Relaxed structures from a DFT study of the reaction Cu(acac)2* → Cu(acac)* + acac* on Al-terminated θ-CuAl2(001) precovered with 1.6 CH3CH(CH2)CH3 per nm²

They can include metastable forms and reference structures, such as a clean host or a free molecule. Learned potentials proposed many of the starting structures, and made any amorphous part.

A slab (Al80C12Cu30H27), relaxed in rev-vdW-DF2 with the first 60 atoms held:
149
Lattice="13.5152 0 0 0 13.5152 0 0 0 25" pbc="T T F"
Al 2.275 0.068 6
Al 5.474 0.428 6
Al 13.447 2.275 6
Al 3.131 2.635 6
Al 7.681 2.771 6
Al 10.88 3.131 6
Al 5.338 4.978 6
Al 8.537 5.338 6
Al 13.087 5.474 6
Al 2.771 5.834 6
Al 10.744 7.681 6
Al 0.428 8.041 6
Al 4.978 8.177 6
Al 8.177 8.537 6
Al 2.635 10.384 6
Al 5.834 10.744 6
Al 10.384 10.88 6
Al 0.068 11.24 6
Al 8.041 13.087 6
Al 11.24 13.447 6
Cu 0 0 7.218
Cu 9.461 1.352 7.218
Cu 5.406 2.703 7.218
Cu 1.352 4.055 7.218
Cu 10.812 5.406 7.218
Cu 6.758 6.758 7.218
Cu 2.703 8.109 7.218
Cu 12.164 9.461 7.218
Cu 8.109 10.812 7.218
Cu 4.055 12.164 7.218
Al 3.987 0.924 8.435
Al 7.186 1.284 8.435
Al 11.736 1.419 8.435
Al 1.419 1.779 8.435
Al 9.393 3.627 8.435
Al 12.591 3.987 8.435
Al 3.627 4.122 8.435
Al 6.826 4.482 8.435
Al 1.284 6.33 8.435
Al 4.482 6.69 8.435
Al 9.033 6.826 8.435
Al 12.232 7.186 8.435
Al 6.69 9.033 8.435
Al 9.889 9.393 8.435
Al 0.924 9.529 8.435
Al 4.122 9.889 8.435
Al 12.096 11.736 8.435
Al 1.779 12.096 8.435
Al 6.33 12.232 8.435
Al 9.529 12.591 8.435
Cu 0 0 9.653
Cu 9.461 1.352 9.653
Cu 5.406 2.703 9.653
Cu 1.352 4.055 9.653
Cu 10.812 5.406 9.653
Cu 6.758 6.758 9.653
Cu 2.703 8.109 9.653
Cu 12.164 9.461 9.653
Cu 8.109 10.812 9.653
Cu 4.055 12.164 9.653
Al 2.286 0.113 10.804
Al 5.497 0.445 10.786
Al 13.442 2.3 10.78
Al 10.915 3.139 10.781
Al 5.32 4.996 10.776
Al 8.517 5.283 10.787
Al 2.808 5.833 10.774
Al 10.721 7.687 10.803
Al 0.418 7.982 10.789
Al 8.19 8.532 10.797
Al 2.611 10.396 10.792
Al 5.823 10.722 10.825
Al 10.387 10.921 10.804
Al 0.078 11.246 10.818
Al 8.018 13.121 10.771
Al 3.144 2.659 10.867
Al 7.664 2.721 10.902
Al 13.085 5.415 10.887
Al 4.965 8.14 10.885
Al 11.234 13.474 10.859
Cu 13.499 0.011 12.13
Cu 9.467 1.38 12.149
Cu 1.364 4.054 12.149
Cu 10.855 5.402 12.138
Cu 6.729 6.773 12.134
Cu 2.735 8.103 12.128
Cu 12.158 9.474 12.124
Cu 8.091 10.836 12.114
Cu 4.077 12.19 12.118
Cu 5.425 2.694 12.154
Al 11.851 1.725 12.99
Al 3.733 4.391 13.01
Al 12.322 7.199 13.037
Al 6.427 12.53 12.988
Al 3.946 0.947 13.095
Al 1.434 1.775 13.098
Al 9.365 3.687 13.05
Al 6.85 4.513 13.052
Al 1.314 6.349 13.054
Al 9.039 6.836 13.07
Al 6.659 9.076 13.059
Al 9.851 9.348 13.068
Al 0.95 9.574 13.057
Al 4.165 9.918 13.05
Al 11.994 11.769 13.07
Al 1.781 12.078 13.077
Al 9.502 12.612 13.086
Al 7.32 1.554 13.577
Al 12.738 4.284 13.562
Al 4.572 6.938 13.561
H 9.849 0.704 15.412
C 4.577 7.376 15.537
H 6.487 8.401 15.546
C 7.361 1.956 15.561
H 9.188 3.118 15.565
C 12.523 4.445 15.562
H 6.942 5.927 15.556
H 12.385 6.606 15.65
H 6.6 2.745 15.716
H 11.473 4.114 15.695
H 1.316 5.959 15.665
H 3.855 8.206 15.655
H 13.145 3.653 16.023
H 6.966 1.055 16.07
H 4.122 6.508 16.053
C 8.683 2.369 16.224
C 5.901 7.734 16.224
C 12.741 5.772 16.3
C 9.637 1.185 16.382
C 6.752 6.491 16.485
C 0.706 6.014 16.587
H 10.6 1.497 16.817
H 7.729 6.75 16.924
H 9.194 0.422 17.044
H 0.882 7.001 17.042
H 6.233 5.814 17.185
H 1.095 5.243 17.273
H 5.12 9.448 17.328
H 10.845 5.733 17.382
H 7.819 3.945 17.466
C 5.676 8.518 17.521
C 8.457 3.056 17.575
C 11.92 5.844 17.593
H 9.41 3.37 18.031
H 6.631 8.782 18.004
H 12.069 6.804 18.114
H 5.088 7.917 18.235
H 7.957 2.365 18.274
H 12.213 5.034 18.282
